Relaxed point defects in Cu2HgSiSe3S (Cm)

Each is one defect in a periodic cell, named by the atoms that it adds and removes. Nearby atoms may have rearranged, and its site needn't be the most stable one. Unless it was free, the lattice is the bulk crystal's, which may come from another functional.

Cu in place of one Se atom (Cu13Hg6S6Se17Si6, charge -3), relaxed in r2SCAN:
48
Lattice="3.9569 -8.0505 -5.3687 4.0688 -8.0505 5.3527 -8.0257 -8.0505 0.016" pbc="T T T"
S 3.753 -8.193 -4.347
S -0.301 -12.149 -4.085
Hg -2.247 -16.171 -2.79
Si -2.045 -12.167 -2.798
Si 2.209 -8.01 -2.8
Hg -1.794 -8.035 -2.681
Si -1.944 -20.026 -2.627
Hg 1.605 -4.474 -2.455
Hg 1.795 -12.196 -2.436
Se 6.028 -13.925 -1.444
Se -5.883 -9.934 -1.354
Se 2.012 -14.541 -1.295
Se -2.11 -13.946 -1.271
Se -1.977 -10.393 -1.348
Se 2.044 -9.878 -1.328
Se 1.981 -17.985 -1.165
Cu 2.23 -6.518 -1.199
Se -1.877 -5.781 -1.25
Se -1.966 -18.292 -1.146
Cu 0.27 -5.203 -0.348
Cu -0.032 -1.978 -0.311
Cu -0.03 -22.293 -0.052
Cu 4.149 -18.354 -0.061
Cu -0.069 -14.341 -0.026
Cu 4.07 -14.107 -0.012
Cu -3.971 -10.164 0.026
Cu 0.032 -10.146 -0.013
Cu 3.967 -10.127 0.083
Cu -3.936 -5.984 0.064
Cu -0.005 -18.097 0.22
Cu -3.877 -13.956 0.442
Se 4.414 -16.227 1.137
S 3.639 -12.154 1.071
Se 0.217 -12.245 1.183
S -0.468 -8.339 1.24
Hg 1.723 -6.817 1.222
Se 0.168 -20.259 1.271
Se -3.861 -8.106 1.273
Se -3.595 -16.181 1.369
S -0.039 -16.146 1.358
S -4.178 -11.955 1.415
Se 0.234 -3.7 1.455
Si 2.074 -12.088 2.54
Si -2.006 -8.266 2.617
Si -1.761 -16.191 2.651
Hg -1.9 -12.142 2.771
Se 2.031 -10.196 3.754
Se -1.862 -14.404 4.106

Cu in place of one Se atom (Cu13Hg6S6Se17Si6, charge -2, atomic moments summing to 0.7 μB), relaxed in r2SCAN:
48
Lattice="3.9569 -8.0505 -5.3687 4.0688 -8.0505 5.3527 -8.0257 -8.0505 0.016" pbc="T T T"
S 3.744 -8.156 -4.331
S -0.291 -12.14 -4.081
Si 2.138 -7.996 -2.879
Hg -2.231 -16.161 -2.768
Si -2.036 -12.167 -2.781
Hg -1.827 -8.054 -2.671
Si -1.939 -20.023 -2.628
Hg 1.876 -12.132 -2.528
Hg 1.749 -4.527 -2.433
Se 6.011 -13.918 -1.443
Se 1.978 -14.477 -1.324
Se -2.125 -13.941 -1.255
Se -1.983 -10.394 -1.333
Se -5.908 -9.973 -1.346
Se 2.032 -9.802 -1.317
Se -1.867 -5.797 -1.251
Se -1.989 -18.29 -1.156
Se 1.959 -17.975 -1.175
Cu 2.243 -6.622 -1.148
Cu 0.267 -5.306 -0.334
Cu -0.039 -1.925 -0.3
Cu -0.026 -22.279 -0.071
Cu 4.12 -18.371 -0.095
Cu -0.075 -14.344 -0.021
Cu 4.026 -14.071 -0.036
Cu -3.985 -10.161 0.033
Cu 0.026 -10.156 0.004
Cu 3.952 -10.163 0.085
Cu -3.941 -5.978 0.075
Cu -0.021 -18.092 0.21
Cu -3.888 -13.964 0.453
Se 4.361 -16.22 1.089
Se 0.258 -12.248 1.184
S 3.721 -12.156 1.154
S -0.47 -8.333 1.241
Se 0.174 -20.254 1.263
Se -3.869 -8.103 1.268
Hg 1.736 -6.839 1.287
Se -3.604 -16.199 1.367
S -0.052 -16.152 1.355
S -4.175 -11.955 1.421
Se 0.261 -3.71 1.386
Si -1.773 -16.207 2.645
Si 2.101 -12.08 2.568
Si -2.013 -8.236 2.617
Hg -1.876 -12.133 2.759
Se 2.031 -10.183 3.766
Se -1.851 -14.416 4.101

Cu in place of one Si atom (Cu13Hg6S6Se18Si5, charge -3), loosely relaxed in r2SCAN:
48
Lattice="3.9569 -8.0505 -5.3687 4.0688 -8.0505 5.3527 -8.0257 -8.0505 0.016" pbc="T T T"
S 3.75 -8.071 -4.165
S -0.235 -12.133 -4.084
Hg -1.897 -16.058 -2.94
Si -1.942 -12.13 -2.779
Si 2.072 -8.038 -2.821
Hg 1.98 -12.221 -2.515
Se -1.988 -18.333 -1.352
Se -1.993 -10.325 -1.369
Se 2.08 -9.814 -1.38
Se 2.054 -6.245 -1.397
Se -1.968 -13.887 -1.285
Se 6.036 -13.863 -1.34
Se -6.016 -9.825 -1.31
Se -1.98 -5.758 -1.313
Se 2.035 -17.823 -1.176
Se 2.025 -14.383 -1.238
Cu 0.029 -9.976 -0.079
Cu 0.012 -22.279 -0.033
Cu 4.001 -18.272 0.038
Cu -0.001 -18.038 0.017
Cu 0.046 -14.185 0.045
Cu -4.017 -13.986 0.005
Cu 3.981 -13.953 0.004
Cu -4.01 -10.175 0.009
Cu 4.035 -10.151 -0.008
Cu 0.04 -6.116 -0.034
Cu -4.048 -5.971 0.014
Cu -0.026 -1.931 0.001
S -0.195 -8.064 1.028
Se -3.713 -8.081 1.081
Se 0.288 -20.19 1.185
Se -3.755 -16.102 1.202
S -0.244 -16.13 1.228
Se 4.31 -16.104 1.167
S -4.228 -12.098 1.233
Se 0.243 -12.044 1.206
S 3.78 -12.047 1.23
Se 0.27 -4.029 1.197
Hg 1.8 -7.988 2.427
Cu -1.828 -8.074 2.518
Hg -2.003 -20.067 2.581
Si -1.931 -16.095 2.57
Hg 2.007 -16.056 2.611
Si -5.922 -12.068 2.581
Si 2.074 -12.023 2.567
Hg -2.032 -11.858 2.786
Se -1.951 -14.299 3.962
Se 2.058 -10.249 4.008

Cu in place of one Si atom (Cu13Hg6S6Se18Si5, charge -2, atomic moments summing to 0.9 μB), loosely relaxed in r2SCAN:
48
Lattice="3.9569 -8.0505 -5.3687 4.0688 -8.0505 5.3527 -8.0257 -8.0505 0.016" pbc="T T T"
S 3.755 -8.08 -4.16
S -0.238 -12.13 -4.086
Hg -1.902 -16.056 -2.931
Si -1.945 -12.116 -2.777
Si 2.076 -8.057 -2.819
Hg 1.991 -12.239 -2.563
Se -1.986 -18.326 -1.355
Se -1.996 -10.313 -1.363
Se 2.084 -9.842 -1.378
Se 2.069 -6.258 -1.398
Se -1.973 -13.882 -1.297
Se 6.033 -13.866 -1.337
Se -6.022 -9.817 -1.306
Se -1.983 -5.764 -1.318
Se 2.04 -17.807 -1.171
Se 1.998 -14.4 -1.211
Cu 0.036 -9.974 -0.085
Cu 0.054 -6.13 -0.061
Cu 0.002 -22.281 -0.018
Cu 4.006 -18.275 0.036
Cu 0.007 -18.037 0.019
Cu -4.008 -13.976 0.009
Cu 3.975 -13.965 0.008
Cu -4.017 -10.174 0.01
Cu 4.041 -10.144 -0.007
Cu -4.051 -5.959 0.001
Cu -0.032 -1.94 0.004
Cu 0.026 -14.174 0.067
S -0.182 -8.069 1.036
Se -3.721 -8.064 1.076
Se 0.291 -20.176 1.175
Se -3.758 -16.096 1.196
S -0.253 -16.13 1.243
Se 4.311 -16.114 1.175
S -4.23 -12.09 1.24
S 3.782 -12.055 1.214
Se 0.244 -12.039 1.199
Se 0.273 -4.048 1.188
Hg 1.824 -7.991 2.443
Cu -1.828 -8.058 2.528
Hg -1.997 -20.069 2.587
Si -1.943 -16.083 2.577
Hg 2.005 -16.056 2.612
Si -5.924 -12.069 2.59
Si 2.083 -12.032 2.562
Hg -2.028 -11.853 2.76
Se -1.967 -14.281 3.969
Se 2.059 -10.253 3.996

Hg in place of one S atom (Cu12Hg7S5Se18Si6, charge +2), relaxed in r2SCAN:
48
Lattice="3.9569 -8.0505 -5.3687 4.0688 -8.0505 5.3527 -8.0257 -8.0505 0.016" pbc="T T T"
Hg 3.854 -8.027 -4.318
S -0.293 -12.119 -4.145
Si -1.97 -12.071 -2.797
Hg 1.899 -12.062 -2.74
Si 1.848 -8.048 -2.635
Hg -1.602 -16.042 -2.517
Se -2.032 -18.344 -1.347
Se 2.036 -17.87 -1.29
Se 2.029 -14.326 -1.345
Se -2.061 -13.817 -1.283
Se 5.958 -13.825 -1.336
Se -1.956 -10.301 -1.347
Se 1.995 -9.864 -1.263
Se -5.88 -9.791 -1.316
Se 1.964 -6.239 -1.283
Se -1.964 -5.801 -1.306
Cu 0.082 -21.848 -0.381
Cu 0.107 -2.298 -0.399
Cu -0.02 -14.226 -0.065
Cu -0.027 -18.036 -0.036
Cu -4.079 -14.007 0.046
Cu -3.921 -10.209 0.045
Cu 4 -10.186 0
Cu -3.989 -5.934 0.011
Cu 3.991 -18.226 0.075
Cu 3.956 -14.013 0.075
Cu -0.019 -10.01 0.076
Cu -0.034 -6.154 0.084
Se 0.282 -12.133 1.149
Se -3.619 -8.067 1.117
Se 0.23 -20.114 1.212
Se -3.759 -16.13 1.163
S -0.253 -16.126 1.159
Se 4.234 -16.121 1.203
S -4.229 -12.1 1.23
S 3.783 -12.081 1.215
S -0.163 -8.087 1.245
Se 0.24 -4.036 1.183
Si -1.925 -16.092 2.517
Si -5.925 -12.059 2.553
Si 2.094 -12.085 2.563
Hg -1.979 -11.988 2.591
Hg 5.96 -12.044 2.609
Si -1.846 -8.056 2.586
Hg 2.053 -8.028 2.635
Hg 1.857 -16.072 2.66
Se -1.862 -14.307 3.972
Se 2.021 -10.306 4.023

Hg in place of one S atom (Cu12Hg7S5Se18Si6, charge -2), loosely relaxed in r2SCAN:
48
Lattice="3.9569 -8.0505 -5.3687 4.0688 -8.0505 5.3527 -8.0257 -8.0505 0.016" pbc="T T T"
S -0.282 -12.103 -4.049
Hg -2.703 -15.965 -3.14
Si 2.255 -8.117 -2.771
Si -1.944 -12.071 -2.645
Hg 1.947 -11.97 -2.627
Hg 1.892 -4.119 -2.629
Se -2.037 -18.173 -1.384
Se -5.81 -9.812 -1.354
Se 2.085 -14.313 -1.314
Se -1.993 -13.851 -1.259
Se 6.027 -13.611 -1.325
Se -1.958 -10.251 -1.258
Se -1.999 -5.939 -1.278
Se 2.061 -17.861 -1.231
Se 1.97 -6.327 -1.236
Se 1.964 -9.834 -1.145
Cu 0.149 -2.48 -0.524
Cu 0.225 -21.608 -0.433
Cu 0.032 -14.259 -0.06
Cu -0.046 -18.038 -0.031
Cu -4.052 -13.953 0.025
Cu 4.011 -10.253 0.013
Cu 4.039 -18.242 0.103
Hg 7.617 -16.075 0.099
Cu 4.04 -14.064 0.062
Cu -0.034 -6.293 0.064
Cu -3.898 -10.074 0.161
Cu -0.033 -9.986 0.176
Cu -3.952 -5.976 0.165
Se -3.743 -16.118 1.189
S -0.243 -16.133 1.169
Se 4.317 -16.143 1.25
Se 0.262 -12.2 1.175
S -4.297 -12.037 1.229
Se 0.214 -4.097 1.181
Se 0.277 -20.049 1.315
S 3.783 -12.158 1.256
S -0.095 -8.105 1.397
Se -3.739 -8.037 1.396
Hg 2.027 -16.153 2.455
Si -1.898 -16.075 2.523
Si 2.062 -12.25 2.575
Si -5.985 -11.886 2.582
Hg -2.06 -11.924 2.58
Si -1.858 -8.048 2.619
Hg 2.201 -7.967 2.888
Se -1.735 -14.253 3.923
Se 2.002 -10.471 3.969

Hg in place of one S atom (Cu12Hg7S5Se18Si6, charge +1, atomic moments summing to 0.7 μB), relaxed in r2SCAN:
48
Lattice="3.9569 -8.0505 -5.3687 4.0688 -8.0505 5.3527 -8.0257 -8.0505 0.016" pbc="T T T"
Hg 3.934 -8.025 -4.287
S -0.297 -12.128 -4.128
Si -1.964 -12.082 -2.758
Hg -1.764 -16.031 -2.738
Hg 1.894 -12.016 -2.712
Si 1.865 -8.049 -2.749
Se 2.017 -14.315 -1.35
Se -2.004 -18.329 -1.339
Se 2.034 -17.875 -1.299
Se -2.028 -13.835 -1.271
Se 5.975 -13.833 -1.31
Se -1.96 -10.301 -1.328
Se -5.883 -9.803 -1.331
Se 1.985 -9.824 -1.266
Se 1.948 -6.272 -1.298
Se -1.964 -5.794 -1.298
Cu 0.103 -21.816 -0.361
Cu 0.119 -2.322 -0.37
Cu -0.009 -18.028 -0.012
Cu -0.004 -14.223 -0.027
Cu -4.079 -14.013 0.016
Cu 4.003 -10.194 -0.016
Cu -3.996 -5.936 0.011
Cu 3.981 -18.247 0.07
Cu 3.949 -14.005 0.061
Cu -3.934 -10.215 0.055
Cu -0.015 -9.99 0.073
Cu -0.028 -6.17 0.079
Se -3.581 -8.069 1.103
Se 0.245 -20.101 1.243
Se -3.761 -16.133 1.167
S -0.256 -16.124 1.176
Se 4.146 -16.124 1.19
S -4.253 -12.116 1.224
Se 0.291 -12.118 1.165
S 3.783 -12.078 1.221
Se 0.24 -4.052 1.218
S -0.15 -8.085 1.265
Si -1.93 -16.095 2.521
Hg 1.876 -16.073 2.645
Si -5.925 -12.054 2.588
Si 2.099 -12.082 2.575
Hg 5.963 -12.085 2.636
Hg -1.995 -11.984 2.56
Si -1.848 -8.05 2.59
Hg 2.062 -8.028 2.645
Se -1.857 -14.296 3.951
Se 2.033 -10.305 4.045

Hg in place of one S atom (Cu12Hg7S5Se18Si6, charge -1, atomic moments summing to 0.7 μB), relaxed in r2SCAN:
48
Lattice="3.9569 -8.0505 -5.3687 4.0688 -8.0505 5.3527 -8.0257 -8.0505 0.016" pbc="T T T"
S -0.28 -12.087 -4.091
Hg -3.052 -16.027 -2.694
Si -1.947 -12.06 -2.696
Hg 1.926 -12.011 -2.652
Si 2.286 -8.077 -2.639
Hg 1.886 -4.089 -2.649
Se -1.991 -18.267 -1.367
Se 6.043 -13.706 -1.383
Se -5.777 -9.809 -1.356
Se 2.11 -14.319 -1.309
Se -1.951 -13.843 -1.295
Se -1.978 -10.25 -1.296
Se -2.005 -5.893 -1.296
Se 2.077 -17.849 -1.231
Se 1.956 -6.282 -1.19
Se 2.001 -9.861 -1.15
Cu 0.219 -21.645 -0.463
Cu 0.175 -2.462 -0.546
Cu 0.058 -14.236 -0.06
Cu -0.009 -18.038 -0.008
Cu -4.006 -13.975 0.008
Cu 4.052 -10.248 0.026
Cu 4.066 -18.204 0.1
Hg 7.664 -16.084 0.111
Cu 4.076 -14.063 0.063
Cu -0.044 -9.997 0.109
Cu -0.08 -6.236 0.088
Cu -3.887 -10.063 0.185
Cu -3.948 -5.992 0.168
Se -3.732 -16.124 1.196
S -0.217 -16.118 1.159
Se 0.251 -12.163 1.163
S 3.793 -12.16 1.246
S -4.257 -12.057 1.211
Se 0.216 -4.065 1.173
Se 0.264 -20.08 1.281
Se 4.456 -16.126 1.263
S -0.208 -8.111 1.325
Se -3.853 -8.031 1.441
Si -1.871 -16.082 2.513
Hg 2.089 -16.121 2.465
Si -5.955 -11.945 2.544
Si 2.063 -12.207 2.552
Hg -2.055 -11.934 2.62
Si -1.935 -8.045 2.61
Hg 2.067 -7.995 2.72
Se -1.727 -14.275 3.931
Se 2.033 -10.411 3.947

Hg in place of one Se atom (Cu12Hg7S6Se17Si6, charge +2), relaxed in r2SCAN:
48
Lattice="3.9569 -8.0505 -5.3687 4.0688 -8.0505 5.3527 -8.0257 -8.0505 0.016" pbc="T T T"
S 3.76 -8.113 -4.184
S -0.291 -12.115 -4.117
Si 2.05 -8.212 -2.908
Hg -2.042 -16.159 -2.751
Hg 1.964 -12.181 -2.796
Si -1.969 -12.105 -2.747
Se 2.021 -9.882 -1.354
Se -2.008 -18.38 -1.304
Se 1.988 -17.919 -1.294
Se 2.008 -14.369 -1.319
Se -1.997 -13.918 -1.325
Se 6.039 -13.879 -1.311
Se -1.978 -10.327 -1.317
Se -5.968 -9.776 -1.253
Se -1.972 -5.864 -1.325
Hg 2.013 -6.228 -1.181
Cu 0.005 -1.919 -0.069
Cu 0.023 -22.291 -0.016
Cu 3.987 -18.314 -0.044
Cu -0.018 -14.248 0.007
Cu 3.994 -14.021 -0.009
Cu 3.983 -10.215 -0.009
Cu -3.966 -10.13 0.018
Cu 0.02 -9.981 -0.01
Cu -4.007 -5.936 0.008
Cu -0.027 -18.103 0.061
Cu -3.709 -13.925 0.316
Cu -0.268 -6.084 0.322
Se 4.287 -16.171 1.115
Se 0.317 -12.116 1.139
Se 0.258 -20.219 1.202
S -0.215 -16.157 1.215
Se -3.738 -16.148 1.195
S 3.783 -12.133 1.207
Se -3.734 -8.049 1.184
Se 0.317 -3.987 1.154
S -4.235 -12.012 1.253
S -0.215 -8.12 1.254
Hg -2.037 -19.863 2.457
Si -1.886 -16.086 2.579
Hg 2.016 -16.149 2.585
Si -5.901 -12.098 2.623
Hg -1.915 -12.066 2.601
Si 2.099 -12.11 2.581
Si -1.933 -8.094 2.599
Hg 2.017 -8.054 2.638
Se -1.922 -14.317 4.025
Se 2.066 -10.335 4.02

Hg in place of one Se atom (Cu12Hg7S6Se17Si6, charge -2), relaxed in r2SCAN:
48
Lattice="3.9569 -8.0505 -5.3687 4.0688 -8.0505 5.3527 -8.0257 -8.0505 0.016" pbc="T T T"
S 3.768 -8.135 -4.352
S -0.246 -12.067 -4.151
Si -1.98 -12.079 -2.864
Hg -2.222 -16.151 -2.832
Si 2.185 -7.866 -2.806
Hg 1.836 -12.148 -2.501
Hg 1.554 -4.852 -2.519
Se -5.909 -10.044 -1.508
Se -1.969 -13.896 -1.382
Se 6.057 -13.843 -1.351
Se -1.977 -10.333 -1.365
Se 2.052 -9.835 -1.409
Se -1.997 -5.767 -1.38
Se -1.945 -18.32 -1.278
Se 1.992 -17.976 -1.334
Se 2.016 -14.484 -1.313
Hg 2.094 -6.655 -0.375
Cu 0.083 -1.92 -0.252
Cu 4.072 -18.236 -0.092
Cu -4.036 -10.132 -0.069
Cu 0.036 -9.926 -0.092
Cu 0.009 -22.212 0.017
Cu -0.024 -14.223 -0.003
Cu 4.047 -14.023 0
Cu 4.014 -10.069 -0.049
Cu -3.983 -5.912 0.013
Cu 0.029 -18.041 0.109
Cu -3.526 -13.837 0.437
Cu -0.35 -5.936 0.355
S 3.605 -12.041 1
Se 4.384 -16.146 1.099
Se 0.192 -12.065 1.12
Se 0.226 -20.155 1.249
Se -3.497 -16.112 1.24
Se -3.852 -8.064 1.169
S -0.431 -8.085 1.178
S -0.061 -16.106 1.273
S -4.235 -11.947 1.301
Se 0.223 -3.858 1.288
Hg 2 -7.899 2.338
Si 2.061 -12.039 2.446
Hg 2.212 -16.102 2.565
Hg -1.962 -12.207 2.645
Si -5.943 -12.026 2.623
Si -2.053 -8.163 2.571
Si -1.719 -16.21 2.652
Se 2.084 -10.235 3.856
Se -1.889 -14.402 4.078

Hg in place of one Se atom (Cu12Hg7S6Se17Si6, charge -4), loosely relaxed in r2SCAN:
48
Lattice="3.9569 -8.0505 -5.3687 4.0688 -8.0505 5.3527 -8.0257 -8.0505 0.016" pbc="T T T"
S 3.76 -8.048 -4.386
S -0.231 -12.064 -4.148
Si -1.957 -12.061 -2.857
Si 2.16 -7.749 -2.861
Hg 1.797 -5.008 -2.895
Hg -1.774 -8.114 -2.799
Si -1.967 -20.064 -2.662
Hg -2.35 -16.194 -2.7
Hg 1.866 -12.126 -2.511
Se -5.865 -10.034 -1.627
Se 6.055 -13.933 -1.512
Se 2.041 -9.771 -1.495
Se 1.998 -17.924 -1.435
Se -1.978 -5.849 -1.395
Se 2.024 -14.469 -1.334
Se -2.013 -13.846 -1.346
Se -1.902 -10.344 -1.332
Se -2.001 -18.331 -1.151
Hg 2.033 -6.506 -0.293
Cu 0.232 -1.818 -0.267
Cu -0.042 -22.159 -0.088
Cu 3.997 -18.249 -0.101
Cu -4.022 -10.024 -0.13
Cu 0.064 -17.955 0.048
Cu -0.004 -14.139 -0.033
Cu 4.135 -13.937 -0.033
Cu -3.981 -5.917 0.016
Cu 3.869 -9.988 0.052
Cu 0.22 -9.799 0.093
Cu -0.355 -5.758 0.424
Cu -3.597 -13.696 0.48
S -0.862 -7.92 0.848
Se 4.396 -16.126 1.005
S 3.576 -12.007 1.044
Se 0.336 -20.087 1.141
Se -3.395 -15.977 1.165
Se 0.233 -11.996 1.157
Se -4.067 -8.022 1.246
S 0.038 -16.042 1.257
S -4.249 -11.79 1.345
Se 0.277 -3.713 1.34
Hg 1.84 -8.591 1.983
Si -2.143 -8.085 2.487
Si -1.676 -16.157 2.568
Hg -1.967 -12.223 2.578
Si 2.079 -12.072 2.551
Se -1.869 -14.395 4.062
Se 2.161 -10.512 4.181

Hg in place of one Se atom (Cu12Hg7S6Se17Si6, charge +1, atomic moments summing to 0.7 μB), relaxed in r2SCAN:
48
Lattice="3.9569 -8.0505 -5.3687 4.0688 -8.0505 5.3527 -8.0257 -8.0505 0.016" pbc="T T T"
S 3.727 -8.126 -4.202
S -0.294 -12.132 -4.131
Hg -2.105 -16.158 -2.8
Hg 1.931 -12.19 -2.762
Si -1.981 -12.104 -2.778
Si 2.057 -8.2 -2.822
Se -1.992 -18.362 -1.298
Se 2.003 -17.921 -1.307
Se 2.026 -14.393 -1.315
Se -1.998 -13.918 -1.345
Se 6.042 -13.873 -1.313
Se -1.981 -10.33 -1.336
Se 2.028 -9.958 -1.343
Se -1.968 -5.861 -1.334
Se -5.968 -9.714 -1.24
Hg 2.028 -6.177 -1.224
Cu 4.012 -18.327 -0.056
Cu -0.014 -1.937 -0.078
Cu 0.017 -22.281 0.004
Cu -0.016 -14.246 -0.009
Cu 4.008 -14.058 0.008
Cu 3.998 -10.221 -0.01
Cu -3.962 -10.133 0.006
Cu 0.013 -9.989 -0.019
Cu -4.008 -5.955 -0.005
Cu -0.01 -18.069 0.059
Cu -3.708 -13.898 0.312
Cu -0.263 -6.077 0.325
Se 4.316 -16.21 1.114
Se 0.304 -12.124 1.139
Se 0.241 -20.184 1.203
Se -3.734 -16.133 1.18
S -0.208 -16.135 1.228
S 3.795 -12.139 1.194
Se -3.738 -8.05 1.193
S -0.215 -8.122 1.236
Se 0.299 -3.977 1.189
S -4.238 -11.991 1.274
Si 2.111 -12.123 2.548
Hg -2.057 -19.94 2.636
Si -1.888 -16.067 2.581
Hg 2.069 -16.142 2.553
Si -5.914 -12.081 2.628
Hg -1.923 -12.066 2.601
Si -1.928 -8.099 2.59
Hg 2.02 -8.048 2.632
Se -1.937 -14.295 4.024
Se 2.071 -10.347 3.985

Hg in place of one Se atom (Cu12Hg7S6Se17Si6, charge -1, atomic moments summing to 0.7 μB), relaxed in r2SCAN:
48
Lattice="3.9569 -8.0505 -5.3687 4.0688 -8.0505 5.3527 -8.0257 -8.0505 0.016" pbc="T T T"
S 3.754 -8.111 -4.324
S -0.215 -12.084 -4.128
Si 2.081 -7.801 -2.921
Hg 1.887 -5.098 -2.933
Hg -2.183 -16.132 -2.828
Si -1.944 -12.076 -2.834
Hg 1.903 -12.004 -2.544
Se -5.964 -10.105 -1.518
Se -1.983 -13.89 -1.366
Se 6.052 -13.846 -1.351
Se 2.032 -9.671 -1.388
Se -1.973 -5.807 -1.376
Se -1.992 -18.323 -1.297
Se 1.964 -17.954 -1.318
Se 1.988 -14.391 -1.338
Se -1.98 -10.328 -1.34
Hg 2.047 -6.51 -0.347
Cu 0.079 -1.92 -0.193
Cu 4.01 -18.278 -0.085
Cu -4.071 -10.13 -0.083
Cu 3.972 -10.102 -0.054
Cu 0.032 -9.924 -0.061
Cu 0.035 -22.219 -0.014
Cu -0.023 -14.216 0.001
Cu 4.004 -13.983 -0.017
Cu -3.968 -5.923 0.021
Cu -0.026 -18.021 0.07
Cu -3.545 -13.84 0.44
Cu -0.419 -5.989 0.418
Se 4.299 -16.152 1.039
Se 0.249 -12.063 1.123
S 3.711 -12.029 1.113
Se 0.314 -20.13 1.184
Se -3.59 -16.115 1.248
Se -3.81 -8.069 1.17
S -0.139 -16.111 1.255
S -4.216 -11.933 1.318
S -0.353 -8.096 1.257
Se 0.233 -3.895 1.257
Si 2.097 -12.061 2.487
Hg 2.014 -8.008 2.511
Hg 2.131 -16.133 2.556
Hg -1.921 -12.188 2.647
Si -5.933 -12.035 2.618
Si -2.025 -8.125 2.605
Si -1.789 -16.244 2.653
Se 2.068 -10.298 3.943
Se -1.873 -14.42 4.068

Hg in place of one Se atom (Cu12Hg7S6Se17Si6, charge -3, atomic moments summing to 0.7 μB), loosely relaxed in r2SCAN:
48
Lattice="3.9569 -8.0505 -5.3687 4.0688 -8.0505 5.3527 -8.0257 -8.0505 0.016" pbc="T T T"
S 3.752 -8.05 -4.391
S -0.236 -12.046 -4.167
Si -1.96 -12.056 -2.866
Hg -2.323 -16.195 -2.764
Hg -1.792 -8.105 -2.8
Si 2.173 -7.773 -2.838
Hg 1.772 -4.939 -2.758
Hg 1.843 -12.138 -2.515
Se -5.889 -10.022 -1.596
Se 6.039 -13.95 -1.546
Se 2.052 -9.801 -1.471
Se 1.984 -17.934 -1.393
Se -2.004 -13.861 -1.383
Se -1.976 -5.823 -1.379
Se 2.017 -14.458 -1.306
Se -1.923 -10.334 -1.334
Se -1.995 -18.329 -1.192
Hg 2.032 -6.493 -0.306
Cu 0.173 -1.837 -0.262
Cu -0.078 -22.149 -0.091
Cu 4.034 -18.212 -0.104
Cu 4.14 -13.953 -0.053
Cu -4.027 -10.037 -0.121
Cu -0.023 -14.153 -0.032
Cu 3.904 -10.019 0.037
Cu 0.169 -9.843 0.017
Cu -3.978 -5.908 0.011
Cu 0.039 -17.963 0.076
Cu -3.567 -13.707 0.441
Cu -0.395 -5.788 0.432
Se 4.395 -16.109 1.038
S 3.608 -12.034 1.044
S -0.667 -7.964 1.034
Se 0.218 -12.015 1.149
Se 0.301 -20.1 1.166
Se -3.394 -15.993 1.153
Se -3.99 -8.022 1.221
S 0.014 -16.04 1.268
S -4.253 -11.819 1.321
Se 0.241 -3.732 1.324
Hg 1.948 -8.498 1.96
Si 2.076 -12.083 2.507
Si -2.127 -8.097 2.542
Si -1.684 -16.156 2.599
Hg -1.986 -12.212 2.604
Si -5.94 -12.02 2.673
Se 2.13 -10.379 4.018
Se -1.885 -14.387 4.077

Si in place of one S atom (Cu12Hg6S5Se18Si7, charge -2), loosely relaxed in r2SCAN:
48
Lattice="3.9569 -8.0505 -5.3687 4.0688 -8.0505 5.3527 -8.0257 -8.0505 0.016" pbc="T T T"
Si 3.636 -8.098 -4.499
S -0.251 -12.083 -4.098
Hg -2.509 -15.962 -2.979
Si 2.106 -8.053 -2.823
Si -1.935 -12.065 -2.726
Hg 1.993 -11.943 -2.706
Se -1.981 -18.306 -1.366
Se 2.084 -14.308 -1.362
Se -5.967 -9.86 -1.363
Se 2.074 -17.874 -1.333
Se -1.949 -13.831 -1.272
Se 6.111 -13.806 -1.301
Se -2.009 -10.28 -1.285
Se 1.99 -6.279 -1.304
Se -2.008 -5.816 -1.288
Se 1.985 -9.783 -1.226
Cu 0.019 -17.981 -0.065
Cu 0.026 -2.041 -0.072
Cu 0.102 -22.158 0.014
Cu 4.058 -18.224 0.012
Cu 0.066 -14.25 -0.049
Cu -4.022 -13.997 0.004
Cu 4.068 -14.016 0.006
Cu 4.035 -10.214 -0.035
Cu -0.015 -6.205 0.014
Cu -4.038 -10.131 0.069
Cu -0.04 -9.989 0.069
Cu -4.021 -5.964 0.088
Se 0.275 -12.154 1.144
Se 0.358 -20.067 1.168
Se -3.719 -16.129 1.183
S -0.21 -16.121 1.199
Se 4.231 -16.125 1.212
S -4.281 -12.086 1.221
S 3.8 -12.113 1.219
Se 0.259 -4.089 1.169
Se -3.755 -8.059 1.283
S -0.172 -8.085 1.27
Si 2.086 -12.121 2.542
Hg -1.938 -20.182 2.586
Si -1.892 -16.096 2.56
Hg 2.001 -16.093 2.603
Si -5.964 -12.036 2.605
Hg -2.043 -12.019 2.553
Si -1.894 -8.036 2.562
Hg 2.072 -8 2.712
Se -1.868 -14.292 3.974
Se 2.085 -10.356 3.972

Si in place of one S atom (Cu12Hg6S5Se18Si7, charge -1, atomic moments summing to 0.6 μB), loosely relaxed in r2SCAN:
48
Lattice="3.9569 -8.0505 -5.3687 4.0688 -8.0505 5.3527 -8.0257 -8.0505 0.016" pbc="T T T"
Si 3.669 -8.083 -4.465
S -0.27 -12.086 -4.105
Hg -2.478 -15.941 -2.934
Si 2.059 -8.061 -2.808
Si -1.942 -12.08 -2.72
Hg 1.96 -11.999 -2.708
Se -1.97 -18.294 -1.37
Se 2.086 -14.318 -1.353
Se 2.054 -17.879 -1.301
Se -1.936 -13.834 -1.25
Se 6.062 -13.801 -1.317
Se -2 -10.28 -1.304
Se -5.905 -9.847 -1.349
Se 1.997 -9.812 -1.253
Se 1.999 -6.28 -1.309
Se -1.997 -5.803 -1.281
Cu 0.046 -2.021 -0.168
Cu 0.116 -22.158 -0.117
Cu 4.039 -18.224 0.027
Cu 0 -18.044 -0.013
Cu 0.08 -14.249 -0.027
Cu -4.02 -14.002 0.007
Cu 4.049 -14.016 0.026
Cu 4.045 -10.216 -0.045
Cu -0.005 -6.182 0.02
Cu -3.98 -10.14 0.097
Cu -0.025 -9.985 0.052
Cu -4.003 -5.96 0.091
Se 0.315 -20.145 1.207
Se -3.722 -16.138 1.176
S -0.207 -16.139 1.192
Se 4.217 -16.124 1.212
S -4.266 -12.096 1.226
Se 0.28 -12.139 1.159
S 3.795 -12.102 1.217
Se 0.255 -4.034 1.161
Se -3.756 -8.054 1.29
S -0.187 -8.08 1.26
Si -1.888 -16.107 2.545
Hg 1.982 -16.075 2.616
Si 2.091 -12.112 2.556
Hg 6.029 -12.117 2.592
Si -5.949 -12.017 2.595
Hg -2.035 -11.996 2.563
Si -1.9 -8.05 2.576
Hg 2.057 -7.985 2.654
Se -1.834 -14.299 3.953
Se 2.057 -10.32 3.972
